Relaxed structures: Fd-3m MgAl2O4(100) on P42/nmc HfO2(001)

2 cells of MgAl2O4(100) on 5 of HfO2(001), with [010] along [120]; the film is strained by −1.1% and −1.1% in the plane and +1.3% along its normal. The learned potential PET-MAD placed the film on the substrate, for up to three pairs of terminations. DFT then relaxed up to 6 Å on each side of the interface, with the rest of the substrate held and the rest of the film rigid, and the same atoms of each slab alone.

The strained slab of Fd-3m MgAl2O4(100) alone (36 Al, 18 Mg and 72 O atoms), relaxed in r2SCAN+rVV10:
126
Lattice="3.5642 7.1284 0 -7.1284 3.5642 0 0 0 33.6" pbc="T T F"
O -1.633 9.5 7.186
O -2.157 2.703 7.26
O 0.915 3.305 7.295
Al -0.598 2.79 7.717
O 2.351 6.394 7.812
Al -3.086 9.861 7.807
Mg -3.665 2.471 8.277
Mg 1.754 4.481 8.434
O -0.373 1.877 9.347
O -1.4 4.912 9.55
Al 2.142 7.298 9.505
O -2.207 7.221 9.564
O -3.055 10.308 9.571
O -4.059 4.04 9.701
O 0.437 8.106 9.658
Al -5.767 4.822 9.785
Al -3.068 5.641 9.775
O -4.831 6.445 9.775
Al -0.547 6.496 9.817
O 1.174 5.685 9.875
Mg -0.882 3.395 10.612
Mg -2.636 8.727 10.662
O 2.097 7.389 11.501
O -5.661 4.82 11.608
O -3.268 5.578 11.633
Al -3.999 3.847 11.695
Al 1.328 5.638 11.714
Al -4.891 6.569 11.711
O -0.317 6.616 11.662
Al 0.466 8.326 11.663
O -2.346 2.92 11.797
O 0.565 3.884 11.842
O -4.127 8.29 11.832
O -1.188 9.262 11.814
Mg -0.03 0.729 12.715
Mg -1.79 6.081 12.755
O -3.959 3.726 13.622
O 1.388 5.508 13.622
O -4.931 6.668 13.623
O 0.415 8.45 13.623
Al -2.218 2.97 13.747
Al 0.456 3.861 13.746
Al -4 8.316 13.747
Al -1.326 9.207 13.746
O -0.476 2.213 13.87
O -1.285 4.617 13.87
O -2.258 7.559 13.87
O -3.067 9.963 13.87
Mg -4.446 5.197 14.767
Mg 0.901 6.979 14.767
O -2.083 3.01 15.666
O 0.321 3.82 15.665
O -3.865 8.357 15.666
O -1.462 9.166 15.665
Al -0.435 2.078 15.788
Al -1.328 4.751 15.788
Al -2.218 7.424 15.788
Al -3.11 10.097 15.788
O -5.917 4.71 15.912
O -2.975 5.684 15.912
O -0.57 6.492 15.912
O 2.371 7.466 15.912
Mg -3.555 2.523 16.81
Mg 1.791 4.306 16.81
O -0.395 1.944 17.705
O -1.367 4.886 17.706
O -2.177 7.291 17.705
O -3.149 10.232 17.706
Al -5.782 4.752 17.83
Al -3.108 5.643 17.829
Al -0.436 6.534 17.83
Al 2.239 7.425 17.829
O -4.04 3.995 17.953
O 1.306 5.777 17.953
O -4.849 6.399 17.953
O 0.497 8.181 17.953
Mg -0.881 3.414 18.849
Mg -2.664 8.761 18.849
O -5.647 4.792 19.748
O -3.244 5.602 19.747
O -0.301 6.574 19.748
O 2.103 7.384 19.747
Al -4 3.86 19.87
Al 1.347 5.642 19.87
Al -4.892 6.533 19.87
Al 0.454 8.315 19.87
O -2.352 2.928 19.994
O 0.589 3.902 19.994
O -4.134 8.274 19.994
O -1.193 9.248 19.994
Mg -0.012 0.799 20.884
Mg -1.794 6.145 20.884
O -3.963 3.732 21.78
O 1.383 5.514 21.78
O -4.934 6.662 21.8
O 0.413 8.444 21.8
Al -2.217 2.983 21.901
Al 0.481 3.848 21.911
Al -3.999 8.329 21.901
Al -1.301 9.194 21.911
O -1.218 4.659 21.962
O -3 10.005 21.962
O -0.478 2.25 22.074
O -2.26 7.596 22.074
Mg -4.583 5.144 22.956
Mg 0.764 6.926 22.956
O -2.128 3.133 23.745
O -3.91 8.479 23.745
Al -1.307 4.841 23.771
Al -3.089 10.188 23.771
O 0.293 3.875 24.029
O -3 5.586 24.024
O 2.346 7.368 24.024
O -1.489 9.221 24.029
Al -0.55 2.138 24.11
Al -2.333 7.484 24.11
O -6.08 4.744 24.151
O -0.733 6.526 24.151
Mg -3.38 2.691 25.211
Mg 1.966 4.473 25.211
O -1.55 1.921 25.845
Al -3.457 5.579 25.766
O -3.332 7.267 25.845
Al 1.89 7.361 25.766
O -3.746 4.094 26.406
O 1.6 5.876 26.406
